Relaxed crystal structures

Y2RhGa3 (Cm), relaxed in r2SCAN+rVV10:
{"group": "Cm", "cell": {"a": 10.347, "b": 4.267, "c": 7.056, "beta": 131.5}, "sites": [["Y", "2a", 0, 0, 0], ["Y", "2a", 0.0945, 0, 0.6019], ["Rh", "2a", 0.3868, 0, 0.602], ["Ga", "2a", 0.3813, 0, 0.2087], ["Ga", "2a", 0.7036, 0, 0.003], ["Ga", "2a", 0.7158, 0, 0.4153]]}

YNbSi (P4/nmm), relaxed in r2SCAN+rVV10:
{"group": "P4/nmm", "origin": 2, "cell": {"a": 3.987, "c": 7.811}, "sites": [["Y", "2c", 0.25, 0.25, 0.3537], ["Nb", "2a", 0.75, 0.25, 0], ["Si", "2c", 0.25, 0.25, 0.7634]]}

YNbSi (P4/nmm), relaxed in PBEsol:
{"group": "P4/nmm", "origin": 2, "cell": {"a": 3.959, "c": 7.731}, "sites": [["Y", "2c", 0.25, 0.25, 0.3536], ["Nb", "2a", 0.75, 0.25, 0], ["Si", "2c", 0.25, 0.25, 0.7609]]}

Y2IrGa3 (Cm), relaxed in r2SCAN+rVV10:
{"group": "Cm", "cell": {"a": 10.358, "b": 4.266, "c": 7.064, "beta": 131.49}, "sites": [["Y", "2a", 0, 0, 0], ["Y", "2a", 0.0974, 0, 0.606], ["Ir", "2a", 0.3885, 0, 0.6089], ["Ga", "2a", 0.381, 0, 0.2154], ["Ga", "2a", 0.7046, 0, 0.0029], ["Ga", "2a", 0.7178, 0, 0.4167]]}

Y2IrGa3 (Pmc21), relaxed in r2SCAN+rVV10:
{"group": "Pmc2_1", "cell": {"a": 4.331, "b": 7.638, "c": 6.999}, "sites": [["Y", "2a", 0, 0.4466, 0.01], ["Y", "2b", 0.5, 0.955, 0.4943], ["Ir", "2a", 0, 0.1564, 0.2771], ["Ga", "2a", 0, 0.8339, 0.1774], ["Ga", "2b", 0.5, 0.6523, 0.2107], ["Ga", "2b", 0.5, 0.324, 0.3214]]}

Y4Mg3Co2 (P2/m), relaxed in r2SCAN+rVV10:
{"group": "P2/m", "cell": {"a": 7.561, "b": 3.617, "c": 8.37, "beta": 109.24}, "sites": [["Y", "2m", 0.0925, 0, 0.7234], ["Y", "2m", 0.3932, 0, 0.1805], ["Mg", "1b", 0, 0.5, 0], ["Mg", "2n", 0.2936, 0.5, 0.5009], ["Co", "2n", 0.3548, 0.5, 0.899]]}

Y3Pd2Ag3 (Cmcm), no spin, relaxed in r2SCAN+rVV10:
{"group": "Cmcm", "cell": {"a": 4.017, "b": 12.296, "c": 14.091}, "sites": [["Y", "8f", 0, 0.4267, 0.103], ["Y", "4c", 0, 0.1527, 0.25], ["Ag", "8f", 0, 0.7342, 0.0819], ["Pd", "8f", 0, 0.0908, 0.0531], ["Ag", "4c", 0, 0.8567, 0.25]]}
